Relaxed structures from a DFT study of a regular Si-Si bond near the interface of SiO2 on Si(001)

They can include metastable forms and reference structures, such as a clean host or a free molecule. Learned potentials proposed many of the starting structures, and made any amorphous part.

A reaction's end (H9NO86Si166), relaxed in r2SCAN:
262
Lattice="12.1738 0 0 0 12.1738 0 -0.3008 0.1299 29.8115" pbc="T T T"
O 0.997 8.314 -0.002
Si 9.405 11.293 0.138
O 3.818 1.369 0.218
O 6.005 5.682 0.248
Si 2.487 8.935 0.405
Si 2.261 0.924 0.539
Si 7.328 6.742 0.487
O 10.442 10.107 0.483
Si 11.762 7.66 0.642
Si 5.283 1.915 0.731
Si 11.906 3.909 0.746
Si 4.443 5.408 0.707
Si 7.172 10.638 0.723
Si 9.537 3.331 0.908
O 9.954 0.347 1.02
Si 2.34 10.975 1.678
Si 3.555 7.309 1.82
Si 7.253 8.596 1.946
Si 10.931 9.426 1.918
Si 6.123 0.116 1.985
Si 1.11 2.424 1.959
Si 8.388 5.077 1.956
Si 12.118 5.861 2.006
Si 9.674 1.433 2.223
Si 4.787 3.664 2.167
Si 5.358 8.005 3.24
Si 0.534 10.407 3.166
Si 4.178 11.554 3.167
Si 1.788 6.632 3.267
Si 9.076 9.089 3.346
Si 2.887 3.091 3.376
Si 6.679 4.297 3.382
Si 10.227 5.547 3.366
Si 7.835 0.708 3.461
Si 11.583 1.79 3.47
Si 3.541 1.19 4.607
Si 6.01 6.167 4.641
Si 1.144 8.541 4.551
Si 4.764 9.791 4.634
Si 10.882 3.694 4.701
Si 2.373 4.911 4.743
Si 8.461 10.961 4.677
Si -0.041 12.103 4.725
Si 7.222 2.509 4.793
Si 9.674 7.329 4.766
Si 1.775 0.589 6.047
Si 5.349 1.835 6.025
Si 4.219 5.524 6.045
Si 11.537 7.963 6.028
Si 2.943 9.148 5.983
Si 6.608 10.365 6.014
Si 9.078 3.079 6.093
Si 0.523 4.311 6.062
Si 7.814 6.734 6.062
Si 10.275 11.552 6.058
Si 9.68 1.228 7.405
Si 1.147 2.453 7.379
Si 4.787 3.672 7.391
Si 8.44 4.907 7.426
Si -0.064 6.135 7.41
Si 3.578 7.346 7.388
Si 7.215 8.556 7.414
Si 10.891 9.749 7.427
Si 2.363 10.949 7.401
Si 5.998 12.193 7.382
Si 7.834 0.634 8.741
Si 2.965 3.074 8.747
Si 11.501 1.855 8.756
Si 6.61 4.27 8.767
Si 10.277 5.523 8.764
Si 1.764 6.723 8.761
Si 5.398 7.936 8.774
Si 9.051 9.14 8.779
Si 0.536 10.382 8.775
Si 4.183 11.569 8.754
Si -0.068 0.049 10.127
Si 3.57 1.241 10.098
Si 7.241 2.454 10.121
Si 10.903 3.69 10.118
Si 2.381 4.893 10.122
Si 5.994 6.091 10.141
Si 9.644 7.305 10.149
Si 1.13 8.541 10.11
Si 4.794 9.762 10.126
Si 8.443 10.993 10.109
Si 1.754 0.656 11.49
Si 5.399 1.84 11.453
Si 9.069 3.098 11.477
Si 0.574 4.273 11.483
Si 4.177 5.492 11.53
Si 7.82 6.677 11.519
Si 11.485 7.922 11.474
Si 2.956 9.135 11.455
Si 6.618 10.392 11.472
Si 10.265 11.621 11.466
Si 9.686 1.292 12.832
Si -0.027 6.097 12.823
Si 7.195 8.546 12.802
Si 10.838 9.764 12.784
Si 2.338 10.958 12.781
Si 6.002 12.219 12.838
Si 1.192 2.478 12.901
Si 4.814 3.632 12.856
Si 8.451 4.862 12.927
Si 3.538 7.344 12.866
Si 8.996 9.193 14.137
Si 0.506 10.323 14.106
Si 4.146 11.55 14.144
Si 7.835 0.742 14.172
Si 11.502 1.896 14.222
Si 10.361 5.507 14.197
Si 5.378 7.977 14.179
Si 3.057 3.007 14.294
Si 6.584 4.22 14.286
Si 1.743 6.694 14.264
Si -0.094 12.151 15.437
Si 5.981 6.158 15.497
Si 9.73 7.396 15.452
Si 8.373 11.062 15.455
Si 3.596 1.099 15.64
Si 10.927 3.706 15.644
Si 2.512 4.884 15.612
Si 1.057 8.543 15.576
Si 4.778 9.781 15.566
Si 7.158 2.39 15.756
Si 7.948 6.582 16.656
Si 10.285 11.435 16.74
Si 1.782 0.104 16.827
Si 2.835 9.354 16.837
Si 6.442 10.928 16.795
Si 8.897 3.548 16.899
Si 0.685 4.32 16.93
Si 11.258 8.46 16.908
Si 5.545 1.056 17.009
Si 4.313 5.568 17.027
O 8.297 5.058 17.149
O 10.736 9.954 17.279
O 2.326 10.821 17.346
O 0.403 5.785 17.59
H 4.805 4.348 17.736
H 10.041 0.149 17.909
O 7.841 7.621 17.911
O 1.277 0.771 18.226
O 1.028 3.359 18.209
O 3.074 8.424 18.184
O 6.879 10.156 18.194
O 9.243 3.097 18.439
O 11.364 7.844 18.421
Si 4.145 7.294 18.667
Si 11.725 6.337 18.844
Si 7.03 8.669 18.822
O 10.382 5.466 18.991
O 5.54 8.064 18.995
Si 1.587 2.107 19.062
Si 4.61 1.375 19.203
O 3.199 2.22 19.249
Si 9.677 4.15 19.603
O 4.324 12.046 19.79
O 3.705 6.696 20.139
O 5.619 2.154 20.209
O 0.447 6.293 20.171
O 7.859 8.803 20.201
O 8.404 4.645 20.439
O 0.795 1.991 20.472
O 10.764 3.424 20.517
H 2.122 11.045 20.58
O 6.058 5.696 20.796
Si 3.462 11.406 21.03
O 8.005 1.47 21.062
H 2.381 7.979 21.104
O 8.735 11.146 21.116
O 10.597 0.877 21.151
Si 11.541 2.204 21.201
Si 4.698 6.342 21.39
Si 6.563 2.033 21.517
Si 7.271 4.924 21.529
Si 8.14 9.698 21.517
Si 9.112 0.444 21.645
O 4.209 10.089 21.607
Si 0.537 6.902 21.661
O 1.701 8.014 21.784
O 11.293 7.58 22.026
O 6.75 3.515 22.14
O 3.372 0.344 22.209
O 5.072 7.697 22.178
O 6.728 9.828 22.285
O 4.003 5.245 22.35
O 9.209 9.034 22.511
Si 5.237 9.265 22.526
O 5.881 1.073 22.642
O 0.783 5.643 22.649
O 11.77 2.652 22.739
O 7.77 5.854 22.76
Si 4.356 1.133 23.214
O 3.919 2.684 23.191
O 9.959 4.58 23.213
Si 10.4 8.213 23.199
O 9.002 0.537 23.262
Si 3.875 4.231 23.605
Si 10.983 3.511 23.863
Si 8.939 5.658 23.864
O 9.726 7.045 24.113
O 4.962 9.455 24.12
Si 1.068 5.287 24.19
O 11.351 9.114 24.163
O 2.452 4.487 24.315
O 11.267 0.244 24.454
Si 9.816 0.938 24.591
O 4.257 0.448 24.689
O 5.033 4.526 24.712
O 10.066 2.526 24.753
O -0.105 4.314 24.754
O 1.687 12.065 24.903
O 1.125 6.652 25.037
O 4.805 7.08 25.13
O 8.345 5.115 25.26
Si 5.413 8.557 25.385
O 7.037 8.541 25.579
Si 0.217 12.18 25.575
Si 3.06 0.147 25.738
Si 11.199 9.394 25.762
O 9.034 0.452 25.896
Si 4.933 5.651 25.87
O 9.593 9.526 25.927
O -0.2 10.746 26.244
Si 1.076 7.379 26.477
O 2.204 8.543 26.484
Si 8.123 9.293 26.537
O 0.3 1.321 26.559
O 11.816 8.14 26.607
O 2.897 1.446 26.698
O 3.195 11.057 26.739
Si 7.739 5.072 26.751
O 3.672 5.321 26.808
O 6.276 5.794 26.77
O 4.756 9.078 26.774
O 7.469 10.746 26.847
O 7.398 3.563 27.195
Si 3.256 9.521 27.215
Si 8.274 12.109 27.205
Si 1.541 1.951 27.442
O 1.719 3.576 27.573
O 1.363 6.233 27.606
O 7.259 1.044 27.772
Si 2.448 5.021 27.825
O 8.757 5.84 27.752
O 8.346 8.454 27.892
H 5.777 7.36 28.167
Si 7.264 2.526 28.427
O 9.333 11.756 28.373
H 6.255 8.842 28.675
Si 8.8 7.142 28.765
O 3.045 9.354 28.821
O 1.28 1.238 28.874
N 5.885 7.953 28.986
H -0.151 4.275 29.153
O 5.877 2.602 29.272
O 3.104 5.102 29.304
O 10.325 7.379 29.314
H 4.95 8.138 29.341
H 6.085 10.639 29.272
O 8.551 2.815 29.352

A reaction's end (H9NO86Si166), relaxed in r2SCAN:
262
Lattice="12.1738 0 0 0 12.1738 0 -0.3008 0.1299 29.8115" pbc="T T T"
O 0.998 8.313 -0.003
Si 9.407 11.293 0.138
O 3.819 1.368 0.219
O 6.007 5.681 0.247
Si 2.488 8.935 0.404
Si 2.262 0.923 0.538
Si 7.33 6.742 0.487
O 10.444 10.106 0.482
Si 11.762 7.66 0.641
Si 5.283 1.915 0.731
Si 11.907 3.908 0.746
Si 4.444 5.408 0.706
Si 7.174 10.637 0.722
Si 9.538 3.331 0.908
O 9.955 0.346 1.02
Si 2.34 10.974 1.678
Si 3.556 7.309 1.819
Si 7.254 8.596 1.945
Si 10.932 9.425 1.917
Si 6.124 0.115 1.985
Si 1.111 2.423 1.959
Si 8.389 5.077 1.956
Si 12.119 5.861 2.005
Si 9.675 1.432 2.223
Si 4.788 3.664 2.166
Si 5.359 8.004 3.24
Si 0.535 10.406 3.166
Si 4.179 11.553 3.166
Si 1.79 6.631 3.266
Si 9.078 9.088 3.345
Si 2.889 3.091 3.375
Si 6.68 4.297 3.382
Si 10.228 5.546 3.366
Si 7.836 0.707 3.46
Si 11.584 1.79 3.47
Si 3.542 1.19 4.606
Si 6.011 6.167 4.64
Si 1.145 8.54 4.55
Si 4.765 9.79 4.634
Si 10.883 3.694 4.701
Si 2.374 4.911 4.742
Si 8.462 10.96 4.676
Si -0.04 12.103 4.724
Si 7.223 2.508 4.793
Si 9.675 7.329 4.766
Si 1.776 0.589 6.047
Si 5.351 1.835 6.025
Si 4.22 5.524 6.044
Si 11.539 7.963 6.028
Si 2.945 9.148 5.983
Si 6.609 10.365 6.013
Si 9.079 3.079 6.092
Si 0.525 4.311 6.062
Si 7.815 6.734 6.061
Si 10.276 11.552 6.057
Si 9.681 1.228 7.405
Si 1.148 2.453 7.378
Si 4.788 3.672 7.39
Si 8.441 4.907 7.425
Si -0.063 6.135 7.41
Si 3.579 7.345 7.387
Si 7.216 8.555 7.414
Si 10.892 9.749 7.426
Si 2.364 10.949 7.4
Si 5.999 12.192 7.382
Si 7.835 0.633 8.74
Si 2.966 3.074 8.746
Si 11.502 1.855 8.755
Si 6.611 4.27 8.767
Si 10.278 5.523 8.764
Si 1.765 6.722 8.761
Si 5.399 7.936 8.774
Si 9.052 9.14 8.779
Si 0.537 10.382 8.774
Si 4.184 11.568 8.753
Si -0.067 0.048 10.127
Si 3.571 1.24 10.098
Si 7.242 2.454 10.12
Si 10.904 3.69 10.117
Si 2.381 4.893 10.122
Si 5.995 6.09 10.141
Si 9.645 7.304 10.149
Si 1.131 8.541 10.11
Si 4.794 9.761 10.125
Si 8.444 10.993 10.108
Si 1.755 0.656 11.49
Si 5.4 1.84 11.452
Si 9.07 3.098 11.476
Si 0.575 4.273 11.482
Si 4.178 5.492 11.53
Si 7.821 6.676 11.519
Si 11.486 7.922 11.474
Si 2.957 9.135 11.454
Si 6.619 10.391 11.471
Si 10.267 11.62 11.466
Si 9.687 1.291 12.831
Si -0.026 6.096 12.823
Si 7.195 8.546 12.801
Si 10.839 9.764 12.784
Si 2.339 10.958 12.781
Si 6.003 12.219 12.837
Si 1.193 2.478 12.901
Si 4.814 3.632 12.855
Si 8.452 4.861 12.926
Si 3.539 7.344 12.866
Si 8.997 9.193 14.136
Si 0.507 10.322 14.106
Si 4.147 11.549 14.143
Si 7.836 0.741 14.172
Si 11.503 1.895 14.222
Si 10.362 5.507 14.196
Si 5.379 7.977 14.178
Si 3.058 3.006 14.294
Si 6.585 4.22 14.285
Si 1.744 6.693 14.264
Si -0.093 12.15 15.437
Si 5.982 6.157 15.496
Si 9.731 7.396 15.451
Si 8.374 11.062 15.454
Si 3.597 1.099 15.64
Si 10.928 3.705 15.643
Si 2.513 4.883 15.612
Si 1.058 8.542 15.575
Si 4.779 9.781 15.565
Si 7.159 2.389 15.755
Si 7.949 6.581 16.656
Si 10.286 11.435 16.74
Si 1.783 0.103 16.826
Si 2.836 9.353 16.837
Si 6.443 10.928 16.795
Si 8.898 3.548 16.898
Si 0.685 4.319 16.93
Si 11.259 8.459 16.908
Si 5.546 1.055 17.008
Si 4.314 5.568 17.027
O 8.298 5.058 17.148
O 10.737 9.954 17.278
O 2.328 10.82 17.345
O 0.405 5.783 17.59
H 4.806 4.347 17.736
H 10.041 0.148 17.909
O 7.842 7.621 17.91
O 1.278 0.769 18.227
O 1.029 3.357 18.208
O 3.075 8.423 18.183
O 6.879 10.156 18.194
O 9.244 3.097 18.439
O 11.365 7.843 18.42
Si 4.146 7.293 18.666
Si 11.726 6.336 18.844
Si 7.03 8.668 18.822
O 10.383 5.465 18.991
O 5.541 8.063 18.994
Si 1.588 2.106 19.062
Si 4.612 1.375 19.203
O 3.2 2.22 19.248
Si 9.678 4.149 19.602
O 4.326 12.046 19.79
O 3.706 6.696 20.138
O 5.621 2.154 20.209
O 0.447 6.293 20.172
O 7.859 8.802 20.201
O 8.405 4.644 20.438
O 0.796 1.991 20.472
O 10.764 3.424 20.516
H 2.123 11.046 20.579
O 6.057 5.694 20.795
Si 3.464 11.406 21.029
O 8.006 1.468 21.06
H 2.375 7.986 21.104
O 8.737 11.145 21.115
O 10.599 0.877 21.151
Si 11.542 2.204 21.2
Si 4.699 6.342 21.39
Si 6.564 2.032 21.516
Si 7.272 4.923 21.528
Si 8.14 9.698 21.517
Si 9.114 0.443 21.645
O 4.208 10.088 21.607
Si 0.535 6.901 21.662
O 1.697 8.016 21.787
O 11.29 7.575 22.027
O 6.752 3.514 22.141
O 3.374 0.344 22.209
O 5.074 7.696 22.177
O 6.728 9.83 22.283
O 4.003 5.246 22.351
O 9.208 9.033 22.512
Si 5.238 9.264 22.525
O 5.882 1.072 22.641
O 0.785 5.643 22.649
O 11.771 2.653 22.738
O 7.77 5.854 22.759
Si 4.358 1.132 23.213
O 3.922 2.684 23.19
O 9.96 4.582 23.213
Si 10.399 8.211 23.2
O 9.002 0.536 23.261
Si 3.876 4.23 23.605
Si 10.984 3.512 23.863
Si 8.938 5.657 23.865
O 9.724 7.045 24.116
O 4.963 9.454 24.119
Si 1.069 5.286 24.191
O 11.35 9.112 24.163
O 2.453 4.484 24.315
O 11.267 0.244 24.453
Si 9.816 0.938 24.59
O 4.258 0.448 24.688
O 5.033 4.526 24.712
O 10.066 2.526 24.752
O -0.105 4.313 24.754
O 1.688 12.066 24.901
O 1.128 6.65 25.038
O 4.805 7.08 25.131
O 8.343 5.113 25.259
Si 5.414 8.557 25.385
O 7.038 8.541 25.578
Si 0.218 12.18 25.574
Si 3.061 0.148 25.737
Si 11.2 9.393 25.761
O 9.035 0.452 25.895
Si 4.934 5.65 25.87
O 9.594 9.525 25.928
O -0.199 10.745 26.242
Si 1.077 7.378 26.477
O 2.205 8.543 26.485
Si 8.124 9.293 26.536
O 0.3 1.32 26.559
O 11.817 8.139 26.606
O 2.897 1.447 26.696
O 3.194 11.058 26.738
Si 7.739 5.072 26.751
O 3.672 5.321 26.807
O 6.275 5.793 26.77
O 4.757 9.08 26.773
O 7.47 10.746 26.846
O 7.398 3.563 27.196
Si 3.256 9.522 27.214
Si 8.275 12.109 27.204
Si 1.542 1.951 27.442
O 1.719 3.575 27.574
O 1.363 6.232 27.607
O 7.26 1.044 27.772
Si 2.449 5.02 27.825
O 8.757 5.84 27.75
O 8.346 8.454 27.892
H 5.774 7.361 28.168
Si 7.265 2.525 28.427
O 9.334 11.756 28.373
H 6.252 8.843 28.672
Si 8.801 7.142 28.764
O 3.046 9.356 28.82
O 1.281 1.237 28.873
N 5.885 7.953 28.986
H -0.149 4.273 29.153
O 5.878 2.601 29.273
O 3.106 5.101 29.303
O 10.326 7.379 29.313
H 4.951 8.141 29.343
H 6.088 10.637 29.27
O 8.552 2.813 29.352

A reaction's end (H9NO86Si166), relaxed in r2SCAN:
262
Lattice="12.1738 0 0 0 12.1738 0 -0.3008 0.1299 29.8115" pbc="T T T"
Si 9.347 11.249 0.136
O 3.791 1.372 0.174
O 5.642 5.937 0.291
H 9.183 7.198 0.416
Si 2.571 8.979 0.434
O 10.369 10.032 0.412
Si 2.239 0.918 0.52
Si 11.88 7.636 0.476
Si 5.26 1.916 0.677
Si 11.884 3.889 0.73
Si 7.084 6.635 0.695
Si 7.094 10.569 0.67
Si 4.16 5.451 0.788
Si 9.535 3.239 0.876
O 9.9 0.224 1.119
Si 2.314 10.991 1.692
Si 10.902 9.335 1.817
Si 6.073 0.089 1.934
Si 1.07 2.401 1.949
Si 8.318 4.974 1.887
Si 12.067 5.874 1.949
Si 3.426 7.343 1.935
Si 7.112 8.591 2.004
Si 4.704 3.649 2.127
Si 9.634 1.378 2.257
Si 0.46 10.384 3.125
Si 4.138 11.564 3.17
Si 10.158 5.566 3.294
Si 1.663 6.644 3.322
Si 5.252 7.997 3.317
Si 9.033 9.06 3.295
Si 7.764 0.683 3.447
Si 2.832 3.072 3.377
Si 6.586 4.287 3.355
Si 11.547 1.775 3.472
Si 3.49 1.183 4.617
Si 1.05 8.557 4.574
Si 8.411 10.933 4.649
Si 10.816 3.702 4.654
Si 2.309 4.9 4.739
Si 5.951 6.15 4.657
Si 9.603 7.317 4.742
Si 4.689 9.808 4.668
Si 12.082 12.076 4.71
Si 7.155 2.496 4.769
Si 1.718 0.568 6.043
Si 5.296 1.833 6.028
Si 0.454 4.302 6.045
Si 4.154 5.507 6.05
Si 11.454 7.958 6.032
Si 2.866 9.151 5.999
Si 6.563 10.355 6.012
Si 10.217 11.538 6.042
Si 9.021 3.074 6.061
Si 7.761 6.718 6.061
Si 9.627 1.223 7.383
Si 1.083 2.441 7.364
Si 4.733 3.663 7.398
Si 8.391 4.891 7.418
Si 12.054 6.127 7.402
Si 3.523 7.34 7.386
Si 7.164 8.543 7.412
Si 10.821 9.743 7.43
Si 2.303 10.945 7.418
Si 5.957 12.187 7.379
Si 7.79 0.63 8.736
Si 11.445 1.843 8.747
Si 2.904 3.062 8.74
Si 6.562 4.261 8.767
Si 10.228 5.51 8.761
Si 1.711 6.711 8.757
Si 5.348 7.926 8.773
Si 8.994 9.131 8.786
Si 0.475 10.371 8.779
Si 4.139 11.563 8.753
Si 3.523 1.235 10.097
Si 7.2 2.448 10.121
Si 10.858 3.68 10.116
Si 2.333 4.883 10.12
Si 5.952 6.083 10.142
Si 9.598 7.293 10.149
Si 1.083 8.53 10.11
Si 4.752 9.756 10.125
Si 8.396 10.988 10.11
Si 12.054 12.215 10.126
Si 1.708 0.647 11.488
Si 5.358 1.833 11.451
Si 9.027 3.091 11.479
Si 0.53 4.261 11.485
Si 4.134 5.481 11.528
Si 7.779 6.666 11.523
Si 11.442 7.907 11.476
Si 2.914 9.126 11.452
Si 6.576 10.385 11.476
Si 10.22 11.61 11.469
Si 9.648 1.283 12.831
Si -0.065 6.084 12.829
Si 7.159 8.538 12.805
Si 10.803 9.753 12.784
Si 2.3 10.951 12.779
Si 5.963 12.214 12.841
Si 1.154 2.469 12.905
Si 4.782 3.625 12.858
Si 8.416 4.854 12.935
Si 3.502 7.336 12.864
Si 8.966 9.18 14.138
Si 0.474 10.311 14.108
Si 4.108 11.54 14.144
Si 7.801 0.74 14.174
Si 11.464 1.879 14.225
Si 10.328 5.493 14.209
Si 5.343 7.967 14.181
Si 3.028 2.996 14.293
Si 6.551 4.216 14.297
Si 1.711 6.684 14.265
Si 8.348 11.056 15.445
Si -0.121 12.137 15.443
Si 5.953 6.157 15.512
Si 9.706 7.389 15.461
Si 3.568 1.09 15.643
Si 2.495 4.877 15.608
Si 1.034 8.535 15.58
Si 4.744 9.772 15.566
Si 10.897 3.684 15.654
Si 7.133 2.387 15.768
Si 7.924 6.588 16.672
Si 10.254 11.423 16.743
Si 1.759 0.092 16.83
Si 6.416 10.926 16.778
Si 8.869 3.551 16.924
Si 0.671 4.296 16.917
Si 11.239 8.453 16.915
Si 2.811 9.339 16.854
Si 5.521 1.043 17.009
Si 4.287 5.561 17.046
O 8.271 5.063 17.16
O 10.701 9.942 17.286
O 2.302 10.809 17.356
O 0.359 5.771 17.536
H 4.782 4.333 17.74
H 10.004 0.138 17.909
O 7.828 7.629 17.927
O 1.263 0.772 18.224
O 1.05 3.362 18.208
O 3.053 8.406 18.199
O 6.861 10.168 18.178
O 11.377 7.839 18.426
O 9.211 3.117 18.47
Si 4.138 7.29 18.693
Si 11.735 6.323 18.825
Si 7.013 8.691 18.824
O 10.381 5.475 19.002
O 5.526 8.083 18.989
Si 1.599 2.103 19.061
Si 4.626 1.354 19.222
O 3.212 2.193 19.25
Si 9.683 4.161 19.627
O 4.362 12.034 19.843
O 0.52 6.24 20.106
O 5.648 2.157 20.198
O 3.743 6.711 20.188
O 7.828 8.862 20.203
O 0.819 1.992 20.474
O 10.794 3.427 20.504
O 8.444 4.668 20.504
H 2.217 10.954 20.666
O 6.118 5.764 20.839
O 8.045 1.531 21.083
H 2.444 7.975 21.077
O 8.712 11.201 21.149
Si 3.533 11.401 21.112
O 10.624 0.897 21.184
Si 11.573 2.221 21.209
Si 4.747 6.376 21.442
Si 6.583 2.059 21.515
Si 8.187 9.719 21.526
Si 7.3 4.951 21.583
Si 0.614 6.865 21.592
Si 9.131 0.487 21.678
O 1.709 8.046 21.694
O 4.34 10.163 21.774
O 11.34 7.469 21.955
O 6.734 3.541 22.148
O 3.388 0.385 22.24
O 5.086 7.726 22.25
O 4.085 5.261 22.404
O 9.353 9.046 22.386
O 6.846 9.768 22.417
O 5.915 1.079 22.63
O 0.937 5.627 22.586
O 11.83 2.705 22.731
Si 5.334 9.267 22.663
O 7.788 5.847 22.845
Si 10.505 8.206 23.108
Si 4.402 1.148 23.235
O 3.974 2.699 23.217
O 10.009 4.619 23.216
O 9.036 0.597 23.295
Si 3.948 4.237 23.651
Si 11.056 3.569 23.86
Si 9.012 5.699 23.898
O 11.518 9.107 24.007
O 9.792 7.101 24.072
Si 1.169 5.333 24.152
O 5.101 9.414 24.27
O 11.35 0.29 24.39
O 2.525 4.501 24.359
Si 9.905 0.989 24.595
O 4.343 0.459 24.708
O -0.037 4.405 24.725
O 10.165 2.575 24.764
O 5.09 4.492 24.779
O 1.264 6.734 24.935
O 1.793 12.052 24.894
O 4.91 7.036 25.235
O 8.509 5.189 25.342
Si 5.552 8.493 25.526
Si 0.301 12.193 25.507
Si 11.295 9.419 25.595
O 9.68 9.617 25.61
O 7.179 8.444 25.705
Si 3.157 12.278 25.756
O 9.168 0.519 25.933
Si 5.008 5.596 25.959
O -0.126 10.754 26.145
Si 1.153 7.404 26.404
O 0.362 1.319 26.505
O 11.899 8.178 26.459
Si 8.334 9.329 26.454
O 2.327 8.512 26.563
O 3.359 10.984 26.699
O 2.955 1.371 26.754
Si 7.887 5.08 26.824
O 6.372 5.691 26.823
O 7.599 10.749 26.751
O 3.759 5.27 26.922
O 4.91 8.977 26.94
O 7.577 3.548 27.224
Si 8.32 12.136 27.168
Si 3.398 9.479 27.285
Si 1.58 1.918 27.43
O 1.75 3.539 27.541
O 1.351 6.189 27.477
O 7.218 1.026 27.674
Si 2.425 5.004 27.808
O 8.919 8.646 27.778
O 8.838 5.857 27.885
H 6.528 6.924 28.166
Si 7.284 2.475 28.393
O 9.303 11.83 28.412
Si 9.052 7.3 28.711
O 1.248 1.222 28.86
N 7.074 7.408 28.875
H 6.783 8.381 28.853
O 3.157 9.415 28.889
O 10.725 7.343 28.967
H -0.179 4.232 29.131
O 5.886 2.604 29.231
H 6.04 10.462 29.214
O 8.554 2.634 29.373
O 2.883 5.127 29.359
O 0.825 8.468 29.779
